Relaxed crystal structures

Mn2GaGe (P21), relaxed in r2SCAN:
{"group": "P2_1", "cell": {"a": 4.914, "b": 4.882, "c": 4.856, "beta": 86.58}, "sites": [["Mn", "2a", 0.1514, 0.136, 0.8902], ["Mn", "2a", 0.3697, 0.8554, 0.4015], ["Ga", "2a", 0.8492, 0.8464, 0.5943], ["Ge", "2a", 0.6593, 0.153, 0.0856]]}
